Relaxed point defects in Ca2BiScO6 (P21/c)

Each is one defect in a periodic cell, named by the atoms that it adds and removes. Nearby atoms may have rearranged, and its site needn't be the most stable one. Unless it was free, the lattice is the bulk crystal's, which may come from another functional.

One interstitial Ag atom (AgBi8Ca16O48Sc8, charge +1), loosely relaxed in r2SCAN:
81
Lattice="-11.14 0 0.0113 -5.5438 5.7685 8.0071 5.5438 5.7685 -8.0071" pbc="T T T"
Bi 5.523 5.77 -7.978
Ca 2.656 5.442 -6.008
Ca -2.872 5.472 -6.022
O -6.246 6.042 -5.972
O -0.604 6.066 -6.006
O -4.507 4.031 -4.472
O 1.052 4.052 -4.51
O -3.881 6.885 -4.438
O 1.68 6.926 -4.432
Sc -0.014 5.714 -3.962
Sc -5.593 5.827 -4.023
Bi -2.838 8.648 -3.977
Bi -8.328 8.65 -3.95
O -7.274 4.594 -3.55
O -1.712 4.644 -3.525
O -6.659 7.484 -3.473
O -1.082 7.518 -3.531
Ca -5.563 3.197 -2.597
O -9.014 2.641 -2.016
O -3.389 2.694 -1.99
Ca -0.118 3.204 -1.957
O -5.012 5.457 -1.973
O 0.636 5.497 -2.006
Ca -8.263 6.085 -1.995
Ca -2.749 6.067 -1.971
O -8.969 8.381 -1.966
O -3.431 8.368 -1.994
Ca -5.666 8.993 -1.975
Ca -0.076 9.012 -1.964
O -6.898 1.498 -0.666
O -1.666 4.603 -0.488
O -1.089 7.508 -0.469
O -7.28 10.35 -0.458
O -1.704 10.387 -0.454
O -1.089 1.762 -0.414
O -6.65 7.559 -0.435
O -7.371 4.728 -0.309
Sc -8.449 2.876 -0.02
Ag -5.601 2.899 -0.017
Sc -2.721 2.897 0.045
Bi -5.585 5.84 0.021
Bi 0.007 5.776 -0.016
Sc -8.368 8.653 0.017
Sc -2.779 8.655 -0.002
Bi -5.575 11.47 0.002
O -3.814 1.072 0.362
O -9.507 1.188 0.534
O -10.073 4.017 0.45
O -9.461 6.939 0.499
O -3.87 6.953 0.472
O -10.052 9.817 0.493
O -4.489 9.761 0.458
O -4.287 4.255 0.709
Ca -11.052 2.573 1.982
O -7.747 3.082 2.011
O -2.155 3.136 2.043
Ca -8.43 5.422 1.982
O -11.717 5.988 1.992
O -6.2 6.048 2.033
Ca -11.068 8.301 1.965
Ca -5.473 8.32 1.985
O -7.706 8.942 2.013
O -2.184 8.91 1.992
Ca -2.83 5.498 2.061
Ca -5.552 2.552 2.569
O -10.05 4.022 3.521
O -3.919 6.933 3.532
O -9.453 6.953 3.568
O -4.425 4.086 3.734
Sc -11.109 5.738 3.994
Sc -5.59 5.799 4.031
Bi -8.3 8.661 3.991
Bi -2.828 8.651 3.978
O -12.295 7.429 4.324
O -12.773 4.594 4.5
O -7.257 4.601 4.469
O -6.649 7.508 4.521
O -10.497 5.506 5.999
O -4.982 5.557 6.041
Ca -13.864 6.042 5.951
Ca -8.265 6.121 6.045

One interstitial Ag atom (AgBi8Ca16O48Sc8, charge +3), loosely relaxed in r2SCAN:
81
Lattice="-11.14 0 0.0113 -5.5438 5.7685 8.0071 5.5438 5.7685 -8.0071" pbc="T T T"
Ca -2.875 5.476 -6.106
Ca 2.752 5.364 -5.962
O -6.197 6.081 -6.029
O -0.586 5.927 -5.925
O -3.865 6.956 -4.585
O -4.501 4.039 -4.472
O 1.069 3.962 -4.449
O 1.859 6.742 -4.235
Sc -5.56 5.776 -4.073
Bi -2.788 8.623 -3.967
Sc -0.034 5.599 -3.926
Bi -8.236 8.656 -3.895
O -7.249 4.586 -3.624
O -1.032 7.484 -3.612
O -1.682 4.539 -3.451
O -6.557 7.514 -3.456
O -9.039 2.605 -2.05
Ca -0.161 3.114 -2.098
Ca -5.617 3.262 -2.089
O -4.823 5.546 -2.128
Ca -8.406 6.054 -2.143
O -3.377 2.611 -1.998
O 0.528 5.429 -1.957
Ca -2.595 6.086 -1.99
O -8.948 8.41 -1.951
O -3.398 8.353 -1.988
Ca -0.068 8.973 -2.003
Ca -5.58 9.123 -2.004
O -7.234 4.767 -0.688
O -1.137 1.72 -0.549
O -1.109 7.501 -0.503
O -1.707 10.394 -0.477
O -6.559 7.778 -0.356
O -7.327 10.583 -0.354
O -1.787 4.65 -0.329
Bi -5.548 6.017 -0.274
O -6.543 2.055 -0.144
Sc -8.581 2.925 -0.147
Bi -0.031 0.02 -0.028
Sc -2.755 2.839 -0.014
Bi -0.045 5.786 0.028
Sc -8.388 8.696 0.017
Sc -2.771 8.684 -0.011
Bi -5.541 0.048 0.069
O -4.515 4.133 0.291
O -9.468 1.194 0.374
O -10.053 9.851 0.45
O -10.091 4.08 0.518
O -9.483 6.969 0.484
O -3.909 6.974 0.508
O -4.451 9.842 0.462
O -3.866 1.179 0.63
Ag -6.255 3.68 1.121
O -6.185 5.613 1.847
O -7.97 3.204 1.932
Ca -2.877 5.418 1.939
O -2.227 3.082 2.044
Ca -11.022 8.356 1.964
Ca -5.493 8.381 1.965
O -7.757 8.912 2.005
O -2.142 8.851 1.977
Ca -11.033 2.605 2.073
Ca -8.59 5.517 2.07
O -11.761 6.038 2.054
Ca -4.988 2.093 2.484
O -3.873 6.862 3.493
O -4.395 3.978 3.619
O -10.014 4.07 3.645
O -9.5 6.955 3.566
Sc -5.531 5.718 3.993
Sc -11.156 5.82 4.038
Bi -2.76 8.597 3.962
Bi -8.366 8.651 3.987
O -6.669 7.43 4.297
O -7.223 4.568 4.429
O -12.74 4.605 4.583
O -12.286 7.453 4.628
Ca -8.229 6.071 5.94
O -4.997 5.525 5.969
Ca -13.909 6.041 5.963
O -10.518 5.658 6.077

One interstitial Ag atom (AgBi8Ca16O48Sc8, charge -1), loosely relaxed in r2SCAN:
81
Lattice="-11.14 0 0.0113 -5.5438 5.7685 8.0071 5.5438 5.7685 -8.0071" pbc="T T T"
Bi -0.012 5.748 -7.972
Ca -2.894 5.448 -5.989
Ca 2.701 5.455 -5.962
O -0.642 6.034 -5.972
O -6.304 6.15 -5.798
O -4.548 4.053 -4.53
O 1.658 6.891 -4.452
O -3.911 6.961 -4.473
O 1.02 4.01 -4.442
Bi -8.374 2.874 -3.973
Sc -5.62 5.734 -3.97
Sc -0.029 5.812 -4.004
Bi 2.705 8.646 -3.953
Bi -2.752 8.638 -3.946
O -1.744 4.616 -3.551
O -7.312 4.623 -3.477
O -6.687 7.542 -3.423
O -1.096 7.463 -3.417
Ca -0.12 3.203 -2.502
O -3.534 2.649 -2.075
O -8.999 2.652 -1.966
Ca -5.704 3.252 -2.004
O 0.578 5.434 -1.978
O -4.927 5.52 -2.006
O -9.039 8.346 -1.976
O -3.422 8.322 -1.976
Ca -8.306 6.067 -1.906
Ca -2.69 6.076 -1.939
Ca -5.647 8.988 -1.893
Ca -0.126 8.976 -1.891
O -1.344 1.756 -0.952
O -1.818 10.27 -0.555
O -7.196 4.575 -0.513
O -7.237 10.353 -0.464
O -6.453 1.83 -0.375
O -1.731 4.664 -0.354
O -6.658 7.481 -0.44
O -1.074 7.484 -0.374
Sc -2.795 2.856 -0.077
Ag -10.907 2.604 0.036
Bi -5.547 5.753 -0.014
Sc -8.364 8.629 0.028
Sc -2.802 8.643 0.025
Sc -8.169 2.841 0.11
Bi -11.115 5.75 0.051
Bi -11.155 11.415 0.05
O -9.039 1.048 0.331
O -4.437 4.026 0.418
O -9.362 6.832 0.435
O -3.83 1.104 0.483
O -3.863 6.896 0.469
O -10.063 9.586 0.468
O -4.535 9.743 0.485
O -9.82 4.184 0.752
Ca -5.386 2.543 1.915
O -2.224 3.069 2.013
Ca -2.876 5.387 1.957
O -6.137 5.953 1.97
Ca -11.084 8.266 2.003
Ca -5.513 8.251 2.008
O -7.739 8.926 1.998
O -2.158 8.939 2.039
O -7.619 3.137 2.085
Ca -8.376 5.457 2.118
O -11.765 5.967 2.054
Ca -11.222 2.608 2.642
O -4.464 4.019 3.429
O -9.525 6.945 3.483
O -3.882 6.94 3.499
O -9.965 4.103 3.718
Sc -5.519 5.708 4.012
Bi -8.426 8.654 3.963
Sc -11.16 5.789 4.066
O -6.711 7.459 4.214
O -12.816 4.582 4.486
O -7.239 4.616 4.47
O -12.233 7.497 4.522
O -4.863 5.398 5.87
O -10.523 5.519 6.042
Ca -8.269 6.046 5.985
Ca -13.876 6.091 6.103

One interstitial Ag atom (AgBi8Ca16O48Sc8, atomic moments summing to 0.9 μB), loosely relaxed in r2SCAN:
81
Lattice="-11.14 0 0.0113 -5.5438 5.7685 8.0071 5.5438 5.7685 -8.0071" pbc="T T T"
Bi -0.024 5.743 -7.968
Ca -2.9 5.441 -5.978
Ca 2.711 5.45 -5.993
O -0.656 6.034 -5.974
O -6.23 6.123 -5.902
O -4.536 4.049 -4.526
O 1.671 6.879 -4.456
O -3.912 6.958 -4.458
O 1.024 4.004 -4.441
Bi -8.365 2.877 -3.975
Sc -5.6 5.724 -3.969
Sc -0.025 5.81 -4.013
Bi 2.706 8.637 -3.963
Bi -2.743 8.636 -3.949
O -1.737 4.61 -3.56
O -7.303 4.634 -3.511
O -6.68 7.519 -3.47
O -1.095 7.459 -3.427
Ca -0.098 3.206 -2.519
O -3.48 2.637 -2.056
O -8.998 2.664 -1.964
Ca -5.679 3.223 -1.983
O 0.574 5.441 -1.976
O -4.928 5.507 -2.011
Ca -2.686 6.078 -1.952
O -9.026 8.344 -1.979
O -3.402 8.353 -1.968
Ca -8.307 6.056 -1.931
Ca -5.645 8.988 -1.916
Ca -0.116 8.97 -1.91
O -1.33 1.631 -0.845
O -7.204 4.569 -0.51
O -6.661 7.477 -0.456
O -7.243 10.349 -0.466
O -1.764 10.308 -0.491
O -6.534 1.791 -0.394
O -1.734 4.657 -0.361
O -1.075 7.5 -0.383
Sc -2.813 2.851 -0.054
Ag -10.973 2.688 0.041
Bi -11.124 5.77 0.046
Bi -5.55 5.753 -0.014
Sc -8.356 8.632 0.02
Sc -2.798 8.639 0.03
Bi -11.128 11.441 0.026
Sc -8.205 2.854 0.088
O -9.154 1.026 0.331
O -4.457 4.011 0.414
O -3.869 1.124 0.496
O -9.396 6.876 0.461
O -3.864 6.897 0.469
O -10.065 9.649 0.461
O -4.51 9.76 0.496
O -9.825 4.205 0.749
Ca -5.411 2.547 1.933
O -2.217 3.063 2.01
Ca -2.873 5.392 1.971
O -6.135 5.955 1.976
Ca -11.072 8.275 1.99
Ca -5.506 8.259 2.003
O -7.742 8.916 1.994
O -2.157 8.925 2.036
O -7.649 3.129 2.07
Ca -8.385 5.469 2.109
O -11.767 5.977 2.051
Ca -11.196 2.621 2.64
O -4.471 4.016 3.463
O -9.517 6.942 3.504
O -3.873 6.928 3.53
O -9.954 4.108 3.733
Sc -5.526 5.714 4.006
Bi -8.414 8.648 3.966
Sc -11.159 5.792 4.059
O -6.707 7.448 4.242
O -12.808 4.567 4.474
O -7.216 4.6 4.49
O -12.236 7.493 4.537
O -4.884 5.432 5.925
O -10.537 5.525 6.048
Ca -8.286 6.029 5.977
Ca -13.848 6.096 6.081

One interstitial Ag atom (AgBi8Ca16O48Sc8, charge +2, atomic moments summing to 0.9 μB), loosely relaxed in r2SCAN:
81
Lattice="-11.14 0 0.0113 -5.5438 5.7685 8.0071 5.5438 5.7685 -8.0071" pbc="T T T"
Bi 5.5 5.763 -7.986
Ca -2.907 5.452 -5.996
Ca 2.641 5.466 -6.016
O -6.253 6.048 -5.984
O -0.654 6.014 -5.988
O -4.517 4.034 -4.474
O 1.054 4.045 -4.484
O -3.887 6.898 -4.446
O 1.674 6.913 -4.431
Bi -2.773 2.895 -4.012
Sc -0.012 5.698 -3.951
Sc -5.597 5.839 -4.032
Bi -8.337 8.644 -3.963
Bi -2.833 8.642 -3.975
O -7.278 4.619 -3.549
O -1.716 4.632 -3.528
O -6.661 7.494 -3.501
O -1.088 7.504 -3.513
Ca -5.59 3.261 -2.571
O -9.004 2.636 -2.006
O -3.408 2.694 -1.984
Ca -0.107 3.191 -1.978
O -4.959 5.518 -1.993
O 0.643 5.489 -1.998
Ca -8.25 6.071 -1.971
Ca -2.707 6.087 -1.995
O -8.975 8.365 -1.98
O -3.416 8.382 -1.982
Ca -5.665 8.98 -2.021
Ca -0.063 9.007 -1.966
O -6.885 1.495 -0.635
O -1.642 4.619 -0.501
O -6.685 7.511 -0.508
O -7.31 10.321 -0.497
O -1.125 1.746 -0.435
O -7.08 4.457 -0.429
O -1.055 7.536 -0.429
O -1.777 10.453 -0.436
Sc -8.479 2.827 -0.001
Ag -5.586 2.893 0.01
Sc -2.682 2.946 0.022
Bi -11.11 5.78 0.002
Bi -5.52 5.894 0.002
Sc -8.39 8.637 0.014
Sc -2.761 8.674 0.006
Bi -5.636 11.42 0.02
O -9.52 1.161 0.531
O -4.094 1.333 0.467
O -10.034 4.027 0.462
O -9.38 6.861 0.463
O -3.845 6.992 0.519
O -10.094 9.779 0.454
O -4.464 9.806 0.53
O -4.276 4.28 0.659
Ca -11.053 2.58 2.002
O -7.74 3.074 2.007
O -2.156 3.136 2.029
O -11.691 5.988 2
O -6.203 6.05 1.99
Ca -11.087 8.302 1.981
Ca -5.483 8.333 2.04
O -7.733 8.929 2.003
O -2.177 8.941 2.004
Ca -8.434 5.413 2.059
Ca -2.807 5.499 2.094
Ca -5.552 2.497 2.586
O -10.05 4.024 3.553
O -9.437 6.93 3.6
O -3.904 6.929 3.557
O -4.429 4.079 3.702
Sc -11.115 5.749 4.018
Sc -5.581 5.79 4.008
Bi -2.816 8.662 3.986
O -12.274 7.453 4.335
O -7.26 4.609 4.43
O -12.79 4.606 4.473
O -6.647 7.511 4.479
Ca -13.889 6.041 5.929
O -10.494 5.498 6.04
O -5.007 5.554 6.031
Ca -8.261 6.124 5.965
